Relaxed point defects in Mg2Ti3O8 (P63mc)

Each is one defect in a periodic cell, named by the atoms that it adds and removes. Nearby atoms may have rearranged, and its site needn't be the most stable one. Unless it was free, the lattice is the bulk crystal's, which may come from another functional.

One interstitial Se atom (Mg12O48SeTi18, charge -2), loosely relaxed in r2SCAN:
79
Lattice="-8.8731 -5.1229 0 0 -10.2458 0 -5.9154 0 9.3406" pbc="T T T"
Mg -8.857 -12.078 0.249
Mg -6.012 -6.758 0.241
Mg -2.829 -1.634 0.261
O -7.075 -12.839 0.394
O -3.06 -9.956 0.398
O -7.564 -7.921 0.399
O -1.773 -7.731 0.387
O -8.857 -5.114 0.444
O -5.792 -4.821 0.379
O -1.26 -2.791 0.386
O -8.852 -10.153 0.527
O -4.353 -7.73 0.527
O -4.5 -2.59 0.522
O -5.9 -10.235 0.623
O -2.94 -5.119 0.61
Ti -7.423 -4.285 1.547
Ti -5.88 -11.907 1.627
Ti -7.351 -9.419 1.633
Ti -4.463 -9.387 1.626
Ti -1.419 -9.41 1.558
Ti -8.854 -6.769 1.556
Ti -2.949 -6.786 1.616
Ti -4.385 -4.27 1.61
Ti -1.486 -4.289 1.61
O -8.859 -13.221 2.012
O -7 -6.182 2.008
O -1.834 -1.062 2.017
O -10.403 -11.083 2.589
O -7.308 -11.086 2.601
O -4.46 -11.04 2.597
O -5.928 -8.595 2.608
O -4.379 -5.916 2.585
O -2.917 -3.467 2.579
O -8.857 -8.537 2.677
O -2.946 -8.527 2.678
O -5.889 -3.407 2.673
Se -8.846 -5.115 3.394
Mg -8.853 -11.946 3.647
Mg -5.9 -6.821 3.646
Mg -2.942 -1.7 3.65
Mg -11.783 -13.664 4.655
Mg -8.862 -8.494 4.655
Mg -5.923 -3.426 4.652
O -4.268 -2.452 5.15
O -10.144 -12.715 5.19
O -8.842 -10.416 5.151
O -4.582 -7.593 5.151
O -10.5 -7.546 5.19
O -7.228 -7.545 5.202
O -11.774 -5.305 5.202
O -5.925 -5.319 5.193
O -7.565 -2.492 5.201
O -11.814 -10.237 5.284
O -5.899 -10.238 5.304
O -8.853 -5.115 5.607
Ti -10.376 -11.096 6.287
Ti -7.367 -11.033 6.322
Ti -11.793 -8.555 6.298
Ti -5.861 -8.568 6.32
Ti -4.407 -5.934 6.291
Ti -4.48 -0.857 6.32
Ti -7.412 -6.022 6.48
Ti -10.369 -5.911 6.473
Ti -8.789 -3.403 6.482
O -13.306 -14.524 7.227
O -11.808 -11.9 7.209
O -13.262 -9.407 7.206
O -10.376 -9.397 7.207
O -7.358 -9.383 7.227
O -5.907 -1.678 7.229
O -8.894 -6.826 7.331
O -7.357 -4.289 7.334
O -10.322 -4.222 7.325
O -8.841 -11.901 7.421
O -5.866 -6.856 7.422
O -11.858 -6.834 7.422
Mg -11.762 -13.574 8.372
Mg -8.952 -8.522 8.377
Mg -5.857 -3.49 8.376

One interstitial Se atom (Mg12O48SeTi18, charge +2), loosely relaxed in r2SCAN:
79
Lattice="-8.8731 -5.1229 0 0 -10.2458 0 -5.9154 0 9.3406" pbc="T T T"
Ti -1.652 -4.386 0.113
O -8.831 -10.12 0.319
O -1.365 -2.624 0.342
O -7.218 -12.937 0.45
O -2.962 -10.041 0.446
O -4.334 -7.86 0.452
O -7.559 -7.785 0.474
O -1.688 -7.734 0.497
O -3.217 -5.282 0.536
O -6.001 -4.96 0.453
O -4.6 -2.711 0.503
O -5.926 -10.29 0.61
O -8.905 -5.129 0.609
Ti -5.946 -11.95 1.592
Ti -4.497 -9.508 1.615
Ti -1.494 -9.492 1.616
Ti -3.112 -6.94 1.586
Ti -4.61 -4.407 1.628
Ti -7.531 -4.258 1.6
Ti -7.349 -9.393 1.701
Ti -8.792 -6.824 1.695
O -8.943 -13.698 2.546
O -4.48 -11.155 2.54
O -7.459 -11.105 2.507
O -10.366 -6.043 2.506
O -4.534 -6.043 2.532
O -5.875 -8.625 2.571
O -7.429 -5.912 2.57
O -3.008 -8.624 2.66
O -6 -3.435 2.666
Se -10.573 -9.564 2.802
O -8.509 -8.345 2.796
O -3.257 -3.573 2.798
O -10.656 -11.346 2.852
Mg -8.838 -12.046 3.734
Mg -5.955 -6.863 3.701
Mg -2.975 -1.665 3.71
Mg -2.948 -8.505 4.644
Mg -5.871 -3.415 4.644
Mg -8.831 -8.555 4.774
O -8.831 -10.491 5.143
O -10.484 -7.553 5.135
O -4.589 -7.564 5.144
O -11.788 -5.278 5.147
O -10.152 -12.77 5.206
O -7.208 -7.559 5.19
O -5.918 -5.28 5.21
O -7.512 -2.522 5.218
O -4.253 -2.441 5.157
O -11.782 -10.26 5.282
O -5.883 -10.222 5.269
O -8.793 -5.089 5.347
Ti -11.783 -8.552 6.235
Ti -4.407 -0.792 6.24
Ti -7.311 -11.072 6.31
Ti -10.334 -11.048 6.326
Ti -5.858 -8.581 6.321
Ti -10.269 -5.953 6.334
Ti -7.367 -6.003 6.269
Ti -4.345 -5.978 6.307
Ti -8.9 -3.414 6.293
O -13.3 -14.506 7.222
O -11.79 -11.916 7.239
O -13.187 -9.406 7.194
O -10.317 -9.387 7.187
O -7.348 -9.395 7.211
O -8.847 -6.808 7.237
O -5.854 -1.614 7.214
O -11.803 -6.825 7.334
O -10.286 -4.3 7.276
O -8.849 -11.943 7.364
O -5.877 -6.842 7.358
O -7.424 -4.316 7.518
Mg -5.595 -3.258 8.2
Mg -11.807 -13.671 8.342
Mg -8.853 -8.539 8.338
Mg -14.764 -12.064 9.33
Mg -8.958 -11.894 9.337
Mg -11.84 -6.843 9.313

One interstitial Se atom (Mg12O48SeTi18, charge +4), loosely relaxed in r2SCAN:
79
Lattice="-8.8731 -5.1229 0 0 -10.2458 0 -5.9154 0 9.3406" pbc="T T T"
Mg -8.847 -11.975 0.031
O -5.777 -4.955 0.239
O -4.502 -2.748 0.24
O -2.959 -10.052 0.41
O -7.572 -7.787 0.424
O -1.642 -7.787 0.441
O -2.99 -5.093 0.449
O -7.176 -12.929 0.517
O -8.873 -10.067 0.46
O -4.271 -7.756 0.468
O -1.342 -2.673 0.476
O -5.926 -10.302 0.609
O -8.83 -5.1 0.601
Se -4.412 -4.27 1.046
Ti -1.456 -9.461 1.53
Ti -4.475 -9.477 1.564
Ti -7.32 -9.377 1.555
Ti -2.933 -6.9 1.615
Ti -8.833 -6.756 1.584
Ti -1.407 -4.269 1.636
Ti -6.009 -11.932 1.804
Ti -7.458 -4.203 1.794
O -10.371 -11.098 2.445
O -4.425 -11.138 2.493
O -5.893 -8.586 2.508
O -10.299 -5.965 2.513
O -7.349 -5.971 2.489
O -8.911 -13.696 2.57
O -7.384 -11.05 2.586
O -2.947 -8.58 2.62
O -8.835 -8.528 2.634
O -4.25 -6.062 2.789
O -2.787 -3.538 2.799
O -5.966 -3.392 2.755
Mg -8.932 -11.925 3.62
Mg -2.919 -1.65 3.64
Mg -5.944 -6.894 3.651
Ti -4.215 -4.399 3.736
Mg -8.929 -8.473 4.609
Mg -3.043 -8.516 4.595
O -5.666 -5.177 4.922
O -4.271 -2.747 4.915
O -10.271 -12.673 5.081
O -7.668 -12.656 5.071
O -8.943 -10.382 5.077
O -7.288 -7.487 5.135
O -11.948 -5.312 5.117
O -11.889 -10.206 5.162
O -5.951 -10.168 5.238
O -4.66 -7.586 5.194
O -10.551 -7.541 5.178
O -8.949 -5.137 5.248
Mg -6.042 -3.346 5.642
Ti -8.967 -3.403 6.149
Ti -10.409 -11.057 6.232
Ti -7.454 -11.022 6.152
Ti -6.03 -8.528 6.248
Ti -10.42 -5.88 6.24
Ti -11.824 -8.505 6.339
Ti -7.587 -5.985 6.348
Ti -4.533 -0.702 6.312
Ti -4.481 -5.979 6.358
O -7.361 -4.207 7.026
O -5.955 -1.775 7.015
O -13.378 -9.347 7.145
O -10.416 -4.214 7.129
O -8.931 -11.913 7.243
O -11.866 -11.839 7.194
O -10.441 -9.404 7.195
O -7.456 -9.383 7.153
O -13.455 -14.532 7.261
O -11.924 -6.809 7.295
O -5.977 -6.771 7.332
O -8.947 -6.718 7.271
Mg -11.951 -13.569 8.219
Mg -8.903 -8.526 8.331
Mg -5.957 -3.42 8.403
Mg -8.8 -11.908 9.215
Mg -11.843 -6.903 9.287

One interstitial Se atom (Mg12O48SeTi18, charge +6), loosely relaxed in r2SCAN:
79
Lattice="-8.8731 -5.1229 0 0 -10.2458 0 -5.9154 0 9.3406" pbc="T T T"
Mg -0.075 -6.769 0.01
Mg -3.078 -1.768 0.047
O -7.31 -12.909 0.326
O -5.942 -5.037 0.341
O -2.994 -10.102 0.471
O -8.932 -10.019 0.497
O -4.282 -7.826 0.486
O -1.622 -7.817 0.549
O -7.592 -7.729 0.543
O -8.991 -5.203 0.536
O -1.39 -2.651 0.512
O -5.973 -10.267 0.626
O -4.699 -2.739 0.565
O -3.009 -5.146 0.661
Ti -7.437 -4.315 1.048
Ti -1.613 -9.504 1.535
Ti -5.965 -11.889 1.648
Ti -7.426 -9.416 1.635
Ti -9.051 -6.879 1.592
Ti -3.017 -6.84 1.636
Ti -4.566 -9.396 1.675
Ti -1.551 -4.377 1.706
Ti -4.413 -4.337 1.705
O -7.443 -11.114 2.518
O -10.413 -11.125 2.596
O -4.54 -11.118 2.551
O -5.964 -8.59 2.597
O -10.358 -5.964 2.577
O -4.456 -6.018 2.562
O -6.253 -3.619 2.618
O -3.024 -3.503 2.599
O -8.764 -13.861 2.717
O -2.995 -8.587 2.671
O -8.915 -8.544 2.693
O -7.514 -5.797 2.724
Mg -2.998 -1.714 3.608
Mg -8.882 -11.9 3.664
Mg -5.874 -6.883 3.672
Se -7.56 -4.37 3.792
Mg -11.758 -13.586 4.638
Mg -8.77 -8.521 4.665
O -6.258 -5.089 4.787
O -7.534 -2.881 4.784
O -10.459 -7.57 5.082
O -11.795 -5.267 5.106
O -8.762 -5.065 5.073
O -4.209 -2.424 5.109
O -10.101 -12.676 5.185
O -8.691 -10.452 5.198
O -7.154 -7.537 5.195
O -4.519 -7.445 5.206
O -11.748 -10.303 5.3
O -5.917 -10.142 5.328
Mg -5.813 -3.355 5.743
Ti -11.773 -8.568 6.152
Ti -10.376 -6.005 6.194
Ti -4.426 -0.784 6.181
Ti -10.245 -10.99 6.272
Ti -5.772 -8.497 6.294
Ti -7.409 -6.023 6.398
Ti -8.908 -3.393 6.391
Ti -7.316 -10.836 6.507
Ti -4.163 -6.037 6.491
O -7.305 -4.215 7.103
O -4.475 -4.234 7.057
O -5.911 -1.763 7.067
O -13.241 -14.501 7.193
O -10.298 -9.334 7.152
O -11.762 -6.811 7.248
O -8.859 -6.721 7.199
O -10.228 -4.316 7.18
O -5.856 -6.72 7.334
O -11.654 -11.865 7.36
O -8.773 -11.949 7.354
O -7.255 -9.283 7.367
Mg -11.697 -13.685 8.292
Mg -8.899 -8.489 8.382
Mg -5.943 -3.397 8.459
Mg -11.828 -6.944 9.243

One interstitial Se atom (Mg12O48SeTi18, charge -1, atomic moments summing to 0.8 μB), loosely relaxed in r2SCAN:
79
Lattice="-8.8731 -5.1229 0 0 -10.2458 0 -5.9154 0 9.3406" pbc="T T T"
Mg -6.019 -6.756 0.243
Mg -8.855 -12.084 0.252
Mg -2.823 -1.628 0.252
O -7.073 -12.854 0.398
O -3.048 -9.946 0.401
O -7.576 -7.916 0.397
O -1.771 -7.74 0.394
O -5.801 -4.817 0.387
O -1.254 -2.789 0.387
O -8.853 -10.155 0.522
O -4.353 -7.724 0.524
O -8.857 -5.113 0.533
O -4.496 -2.589 0.521
O -5.899 -10.236 0.618
O -2.942 -5.119 0.611
Ti -8.856 -6.81 1.55
Ti -5.864 -11.901 1.622
Ti -7.356 -9.435 1.628
Ti -4.473 -9.376 1.625
Ti -1.449 -9.392 1.561
Ti -2.965 -6.782 1.617
Ti -7.39 -4.265 1.557
Ti -4.373 -4.261 1.612
Ti -1.485 -4.304 1.611
O -8.857 -13.256 2.033
O -7.036 -6.165 2.028
O -1.803 -1.045 2.03
O -10.401 -11.088 2.581
O -7.309 -11.091 2.59
O -4.455 -11.036 2.589
O -5.932 -8.59 2.594
O -4.386 -5.914 2.58
O -2.912 -3.464 2.575
O -8.858 -8.535 2.675
O -2.942 -8.528 2.68
O -5.894 -3.409 2.676
Se -8.85 -5.127 3.546
Mg -2.944 -1.699 3.649
Mg -8.852 -11.941 3.651
Mg -5.898 -6.826 3.651
Mg -11.786 -13.659 4.663
Mg -8.862 -8.498 4.659
Mg -5.92 -3.426 4.66
O -8.842 -10.418 5.148
O -4.585 -7.593 5.148
O -4.267 -2.447 5.147
O -10.142 -12.716 5.19
O -10.501 -7.546 5.187
O -7.232 -7.543 5.199
O -11.772 -5.303 5.198
O -5.925 -5.32 5.19
O -7.564 -2.493 5.198
O -11.813 -10.237 5.275
O -5.899 -10.237 5.299
O -8.857 -5.11 5.518
Ti -10.38 -11.093 6.284
Ti -7.37 -11.018 6.317
Ti -11.789 -8.563 6.288
Ti -5.842 -8.573 6.316
Ti -4.403 -5.929 6.286
Ti -4.49 -0.871 6.312
Ti -7.389 -6.043 6.476
Ti -10.398 -5.92 6.473
Ti -8.785 -3.375 6.478
O -13.306 -14.527 7.227
O -11.808 -11.903 7.204
O -13.263 -9.405 7.2
O -10.373 -9.396 7.203
O -7.353 -9.38 7.228
O -5.911 -1.675 7.23
O -8.893 -6.798 7.312
O -7.381 -4.303 7.316
O -10.298 -4.239 7.312
O -8.842 -11.904 7.419
O -5.872 -6.851 7.419
O -11.853 -6.831 7.417
Mg -11.753 -13.58 8.363
Mg -8.951 -8.51 8.366
Mg -5.867 -3.498 8.363

One interstitial Se atom (Mg12O48SeTi18, charge +1, atomic moments summing to 0.8 μB), loosely relaxed in r2SCAN:
79
Lattice="-8.8731 -5.1229 0 0 -10.2458 0 -5.9154 0 9.3406" pbc="T T T"
Mg -2.975 -11.904 0.005
Mg -6.002 -6.777 0.106
Mg -8.894 -11.996 0.181
O -7.187 -12.893 0.436
O -3.015 -10.012 0.424
O -7.613 -7.851 0.379
O -1.755 -7.74 0.383
O -5.857 -4.847 0.403
O -1.335 -2.648 0.411
O -8.911 -10.073 0.483
O -4.349 -7.753 0.491
O -4.588 -2.603 0.493
O -5.921 -10.242 0.608
O -8.872 -5.123 0.587
O -2.965 -5.105 0.604
Ti -8.938 -6.865 1.436
Ti -1.484 -9.366 1.501
Ti -7.402 -4.205 1.535
Ti -5.861 -11.89 1.646
Ti -7.384 -9.444 1.594
Ti -4.495 -9.371 1.626
Ti -3.008 -6.786 1.587
Ti -4.401 -4.267 1.598
Ti -1.523 -4.327 1.666
O -7.096 -6.132 2.141
O -8.97 -13.446 2.276
O -1.575 -0.801 2.428
O -7.379 -11.085 2.533
O -2.949 -3.424 2.543
O -10.411 -11.078 2.558
O -4.47 -11.054 2.578
O -5.945 -8.594 2.569
O -8.888 -8.511 2.639
O -4.4 -5.93 2.562
O -2.978 -8.517 2.657
O -5.929 -3.408 2.666
Mg -8.883 -11.947 3.665
Mg -5.759 -6.931 3.724
Se -8.149 -5.571 3.657
Mg -2.955 -1.688 3.686
Mg -11.812 -13.672 4.659
Mg -8.858 -8.503 4.656
Mg -5.915 -3.437 4.68
O -8.865 -10.422 5.121
O -7.58 -2.498 5.147
O -4.271 -2.462 5.141
O -10.179 -12.715 5.153
O -10.505 -7.552 5.17
O -4.572 -7.618 5.205
O -11.824 -5.308 5.187
O -5.921 -5.341 5.201
O -11.846 -10.245 5.268
O -5.913 -10.236 5.299
O -7.208 -7.615 5.267
O -8.948 -5.086 5.364
Ti -10.392 -11.06 6.257
Ti -7.375 -11.059 6.267
Ti -11.833 -8.568 6.272
Ti -4.385 -5.957 6.327
Ti -4.499 -0.862 6.314
Ti -5.894 -8.602 6.367
Ti -10.411 -5.94 6.399
Ti -8.878 -3.388 6.368
Ti -7.388 -6.025 6.516
O -11.805 -11.898 7.23
O -13.279 -9.407 7.211
O -10.384 -9.4 7.189
O -5.939 -1.702 7.201
O -13.336 -14.568 7.271
O -8.882 -11.931 7.348
O -7.373 -9.439 7.254
O -8.903 -6.777 7.288
O -10.323 -4.258 7.27
O -7.445 -4.299 7.268
O -11.855 -6.837 7.39
O -5.903 -6.835 7.446
Mg -11.811 -13.612 8.342
Mg -8.944 -8.537 8.33
Mg -5.922 -3.467 8.315

One interstitial Se atom (Mg12O48SeTi18, charge +3, atomic moments summing to 0.8 μB), loosely relaxed in r2SCAN:
79
Lattice="-8.8731 -5.1229 0 0 -10.2458 0 -5.9154 0 9.3406" pbc="T T T"
O -7.216 -12.954 0.445
O -8.92 -10.14 0.376
O -2.973 -10.041 0.44
O -4.343 -7.85 0.445
O -5.997 -4.984 0.447
O -1.397 -2.683 0.369
O -7.589 -7.811 0.498
O -1.692 -7.738 0.501
O -4.587 -2.733 0.506
O -5.948 -10.296 0.611
O -3.174 -5.267 0.568
O -8.917 -5.155 0.614
Ti -5.964 -11.96 1.583
Ti -4.516 -9.532 1.613
Ti -1.504 -9.5 1.603
Ti -3.135 -6.96 1.559
Ti -4.63 -4.417 1.583
Ti -7.549 -4.277 1.607
Ti -7.378 -9.403 1.729
Ti -8.821 -6.85 1.729
O -8.948 -13.702 2.538
O -4.483 -11.164 2.534
O -7.449 -11.131 2.513
O -10.385 -6.046 2.509
O -4.515 -6.04 2.529
O -5.893 -8.634 2.57
O -3.017 -8.616 2.65
O -7.441 -5.935 2.572
O -5.995 -3.454 2.651
O -10.644 -11.292 2.838
O -8.561 -8.386 2.832
O -3.24 -3.598 2.825
Se -10.654 -9.591 3.089
Mg -8.813 -12.049 3.72
Mg -5.929 -6.863 3.681
Mg -2.979 -1.632 3.722
Mg -2.949 -8.508 4.633
Mg -5.857 -3.4 4.625
Mg -8.779 -8.526 4.877
O -8.849 -10.479 5.122
O -10.48 -7.565 5.132
O -4.572 -7.554 5.148
O -10.156 -12.755 5.181
O -7.166 -7.536 5.165
O -11.773 -5.272 5.157
O -5.89 -5.265 5.196
O -7.502 -2.504 5.195
O -4.242 -2.435 5.165
O -11.775 -10.246 5.283
O -5.867 -10.213 5.263
O -8.792 -5.083 5.324
Ti -7.346 -5.993 6.214
Ti -8.908 -3.393 6.237
Ti -4.401 -0.781 6.239
Ti -7.299 -11.062 6.291
Ti -5.834 -8.569 6.322
Ti -11.785 -8.535 6.272
Ti -4.339 -5.976 6.313
Ti -10.255 -5.941 6.341
Ti -10.325 -11.035 6.357
O -13.293 -14.499 7.225
O -11.777 -11.909 7.242
O -13.178 -9.404 7.213
O -10.309 -9.377 7.2
O -7.361 -9.372 7.169
O -8.821 -6.799 7.219
O -5.857 -1.589 7.216
O -8.84 -11.941 7.35
O -11.796 -6.821 7.34
O -10.252 -4.293 7.28
O -5.871 -6.825 7.351
O -7.373 -4.281 7.443
Mg -5.583 -3.227 8.198
Mg -11.798 -13.671 8.332
Mg -8.844 -8.533 8.333
Mg -14.765 -12.072 9.332
Mg -8.951 -11.901 9.337
Mg -11.875 -6.871 9.32
Ti -7.597 -4.404 9.284

One interstitial Se atom (Mg12O48SeTi18, charge +5, atomic moments summing to 0.9 μB), loosely relaxed in r2SCAN:
79
Lattice="-8.8731 -5.1229 0 0 -10.2458 0 -5.9154 0 9.3406" pbc="T T T"
Mg -8.835 -11.984 0.013
O -5.771 -4.952 0.298
O -4.499 -2.76 0.299
O -2.948 -10.043 0.426
O -1.651 -7.754 0.443
O -7.173 -12.929 0.496
O -8.906 -10.077 0.469
O -7.572 -7.798 0.451
O -4.276 -7.769 0.46
O -3.02 -5.079 0.455
O -1.332 -2.663 0.477
O -5.939 -10.287 0.606
O -8.844 -5.098 0.598
Se -4.416 -4.271 1.138
Ti -4.474 -9.456 1.558
Ti -1.461 -9.47 1.568
Ti -7.315 -9.367 1.601
Ti -2.917 -6.889 1.563
Ti -8.852 -6.765 1.588
Ti -1.41 -4.29 1.598
Ti -5.996 -11.909 1.747
Ti -7.472 -4.223 1.736
O -10.421 -11.071 2.49
O -4.44 -11.114 2.486
O -5.904 -8.576 2.526
O -10.316 -5.955 2.528
O -7.379 -5.965 2.489
O -8.889 -13.687 2.552
O -7.376 -11.072 2.574
O -8.883 -8.537 2.645
O -2.962 -8.536 2.619
O -4.361 -5.901 2.621
O -5.818 -3.473 2.607
O -2.985 -3.52 2.629
Mg -8.931 -11.926 3.621
Mg -5.961 -6.859 3.632
Mg -2.958 -1.651 3.624
Ti -4.219 -4.397 3.885
Mg -8.926 -8.478 4.63
Mg -3.034 -8.52 4.604
O -5.668 -5.163 4.92
O -4.283 -2.756 4.915
O -10.259 -12.679 5.091
O -7.645 -12.668 5.073
O -8.933 -10.391 5.089
O -7.279 -7.484 5.124
O -11.947 -5.321 5.11
O -11.866 -10.221 5.169
O -5.936 -10.173 5.238
O -10.578 -7.57 5.156
O -4.643 -7.549 5.166
O -8.939 -5.146 5.245
Mg -6.033 -3.351 5.714
Ti -10.368 -11.082 6.241
Ti -7.429 -11.037 6.155
Ti -6.028 -8.529 6.226
Ti -10.417 -5.886 6.22
Ti -8.949 -3.418 6.154
Ti -4.515 -0.694 6.324
Ti -11.796 -8.508 6.384
Ti -7.581 -5.999 6.352
Ti -4.458 -6.013 6.391
O -7.359 -4.221 7.042
O -5.94 -1.769 7.033
O -13.376 -9.353 7.141
O -7.437 -9.377 7.141
O -10.407 -4.232 7.12
O -13.435 -14.514 7.245
O -11.849 -11.849 7.215
O -10.43 -9.415 7.212
O -8.918 -11.921 7.255
O -11.915 -6.811 7.306
O -5.968 -6.778 7.328
O -8.949 -6.74 7.251
Mg -11.914 -13.595 8.236
Mg -8.891 -8.536 8.324
Mg -5.944 -3.419 8.418
Mg -8.804 -11.914 9.236
Mg -11.844 -6.894 9.308

One interstitial Se atom (Mg32O128SeTi48), loosely relaxed in r2SCAN:
209
Lattice="0 -10.2458 -9.3406 0 -10.2458 9.3406 -11.8308 0 -9.3406" pbc="T T T"
O -11.797 -10.261 -18.06
Se -11.069 -10.688 -15.021
Mg -11.82 -13.656 -14
Mg -8.877 -8.559 -14.003
O -11.823 -15.555 -13.526
O -10.084 -12.845 -13.517
O -8.716 -10.467 -13.52
O -10.549 -7.611 -13.548
O -5.899 -10.26 -13.38
Ti -10.365 -11.104 -12.505
Ti -5.922 -8.58 -12.411
Ti -10.313 -5.956 -12.436
Ti -8.843 -13.726 -12.312
Ti -7.33 -11.094 -12.318
O -11.802 -11.932 -11.538
O -10.362 -9.436 -11.539
O -4.459 -9.38 -11.482
O -8.887 -6.817 -11.49
O -10.34 -4.306 -11.475
O -10.308 -14.56 -11.409
O -5.861 -11.919 -11.404
O -7.343 -9.402 -11.429
O -8.888 -11.95 -11.335
Mg -5.893 -13.665 -10.312
Mg -8.884 -8.551 -10.341
Mg -5.967 -6.81 -9.358
Mg -8.891 -11.946 -9.332
Mg -2.955 -11.918 -9.266
O -3.045 -9.987 -8.972
O -10.169 -18.015 -8.883
O -10.529 -12.898 -8.87
O -7.239 -12.896 -8.871
O -8.894 -10.055 -8.869
O -10.203 -7.795 -8.883
O -7.588 -7.783 -8.879
O -4.332 -7.735 -8.878
O -5.925 -4.918 -8.884
O -10.554 -2.733 -8.93
O -5.912 -15.164 -8.849
O -4.599 -12.897 -8.844
O -8.872 -15.352 -8.723
O -5.95 -10.242 -8.742
O -8.879 -5.137 -8.747
Ti -10.369 -19.583 -7.776
Ti -0.054 -11.961 -7.779
Ti -4.496 -9.38 -7.766
Ti -1.493 -9.377 -7.845
Ti -2.991 -6.774 -7.758
Ti -8.836 -17.007 -7.699
Ti -10.331 -14.528 -7.718
Ti -7.433 -14.495 -7.722
Ti -4.41 -14.521 -7.699
Ti -5.919 -11.897 -7.711
Ti -10.395 -9.411 -7.719
Ti -7.381 -9.41 -7.719
Ti -8.885 -6.804 -7.726
Ti -10.325 -4.304 -7.747
Ti -7.426 -4.301 -7.739
O -9.998 -1.06 -7.159
O -1.698 -11.083 -7.037
O -0.125 -8.363 -7.02
O -10.32 -16.196 -6.789
O -7.423 -16.182 -6.773
O -4.421 -16.201 -6.775
O -8.883 -13.674 -6.79
O -2.956 -13.696 -6.778
O -10.386 -11.085 -6.79
O -7.385 -11.08 -6.787
O -4.49 -11.05 -6.804
O -5.943 -8.557 -6.807
O -10.343 -5.977 -6.809
O -7.424 -5.977 -6.812
O -4.431 -5.939 -6.8
O -8.865 -3.504 -6.786
O -8.873 -18.773 -6.676
O -5.927 -13.642 -6.652
O -8.89 -8.538 -6.661
O -2.978 -8.521 -6.714
O -5.927 -3.41 -6.662
Mg -5.922 -17.073 -5.661
Mg -2.98 -11.929 -5.673
Mg -5.92 -6.835 -5.668
Mg -0.033 -6.817 -5.681
Mg -8.885 -11.948 -5.644
Mg -11.826 -6.834 -5.646
Mg -8.65 -1.84 -5.635
Mg -5.933 -13.651 -4.654
Mg -8.877 -8.54 -4.66
Mg -2.959 -8.542 -4.711
Mg -5.867 -3.441 -4.661
O -7.238 -17.839 -4.208
O -4.608 -17.824 -4.21
O -5.931 -15.556 -4.207
O -10.193 -12.708 -4.178
O -7.576 -12.709 -4.178
O -4.279 -12.7 -4.208
O -1.645 -12.68 -4.199
O -8.88 -10.436 -4.178
O -2.968 -10.426 -4.167
O -10.519 -7.59 -4.186
O -7.224 -7.599 -4.201
O -4.597 -7.597 -4.205
O -1.332 -7.588 -4.175
O -5.908 -5.332 -4.2
O -0.012 -5.316 -4.212
O -4.255 -2.46 -4.181
O -8.881 -15.361 -4.072
O -2.953 -15.359 -4.076
O -5.926 -10.256 -4.06
O -2.962 -5.114 -4.061
O -7.482 -2.512 -4.121
O -0.221 -10.123 -4.027
O -8.86 -5.138 -4.033
Ti -7.435 -16.208 -3.06
Ti -4.415 -16.194 -3.066
Ti -2.958 -13.707 -3.087
Ti -4.504 -11.083 -3.056
Ti -5.907 -8.579 -3.059
Ti -4.405 -5.963 -3.052
Ti -1.534 -5.945 -3.066
Ti -1.503 -16.2 -3.042
Ti -8.881 -13.692 -3.023
Ti -10.396 -11.079 -3.025
Ti -7.386 -11.076 -3.021
Ti -10.313 -5.963 -3.033
Ti -7.422 -5.972 -3.048
Ti -2.963 -3.437 -3.022
Ti -4.455 -0.827 -3.025
Ti -1.525 -11.079 -2.94
Ti -0.033 -8.516 -2.948
O -2.972 -17.029 -2.143
O -7.43 -14.543 -2.116
O -4.42 -14.518 -2.148
O -1.507 -14.515 -2.132
O -5.929 -11.929 -2.117
O -10.383 -9.403 -2.103
O -7.364 -9.4 -2.122
O -4.472 -9.417 -2.114
O -8.867 -6.819 -2.121
O -2.961 -6.797 -2.116
O -7.386 -4.338 -2.071
O -4.41 -4.293 -2.115
O -1.507 -4.288 -2.119
O -5.926 -17.065 -2.01
O -0.005 -17.074 -1.974
O -8.884 -11.955 -1.963
O -2.98 -11.96 -1.969
O -1.443 -9.414 -2.002
O -5.899 -6.848 -1.995
O -0.009 -6.818 -1.976
O -2.943 -1.71 -1.965
Mg -3.008 -18.739 -1.035
Mg -5.929 -13.657 -0.997
Mg 0.001 -13.657 -0.994
Mg -8.849 -8.515 -1.005
Mg -2.986 -8.526 -0.969
Mg -0.012 -3.454 -1.007
Mg -2.974 -11.95 0.037
Mg -5.902 -6.805 -0.001
Mg -0.016 -6.843 0.027
Mg -0.023 -17.082 0.053
Mg -8.925 -11.924 0.097
O -1.734 -17.975 0.373
O -8.825 -9.983 0.413
O -0.008 -15.172 0.482
O -7.25 -12.892 0.482
O -4.619 -12.899 0.459
O -1.315 -12.888 0.46
O -2.967 -10.047 0.486
O -4.276 -7.771 0.486
O -1.662 -7.775 0.491
O -7.542 -7.735 0.485
O -0.031 -4.961 0.485
O -1.31 -2.679 0.457
O -2.976 -15.336 0.594
O -5.903 -10.235 0.603
O -0.012 -10.243 0.612
O -2.968 -5.127 0.627
Ti -4.413 -14.52 1.62
Ti -1.524 -14.524 1.616
Ti -5.915 -11.916 1.602
Ti -0.009 -11.914 1.622
Ti -7.349 -9.396 1.592
Ti -4.468 -9.413 1.646
Ti -1.453 -9.406 1.628
Ti -2.985 -6.798 1.635
Ti -1.516 -4.327 1.645
O -1.543 -16.185 2.534
O -2.971 -13.669 2.542
O -4.457 -11.088 2.547
O -5.914 -8.557 2.549
O -7.32 -11.064 2.553
O -1.461 -11.084 2.553
O -0.008 -8.565 2.553
O -1.518 -5.968 2.576
O -0.011 -13.654 2.68
O -2.964 -8.538 2.695
O -0.005 -3.417 2.667
Mg -2.955 -11.948 3.696
Mg -0.003 -13.655 4.678
Mg -2.957 -8.533 4.694
O -1.642 -12.709 5.159
O -2.949 -10.434 5.156
O -1.312 -7.581 5.153
O 0 -10.243 5.294
Ti -1.446 -11.079 6.306
Ti -0.001 -8.573 6.308
O -0.004 -11.926 7.237
O -1.459 -9.399 7.226
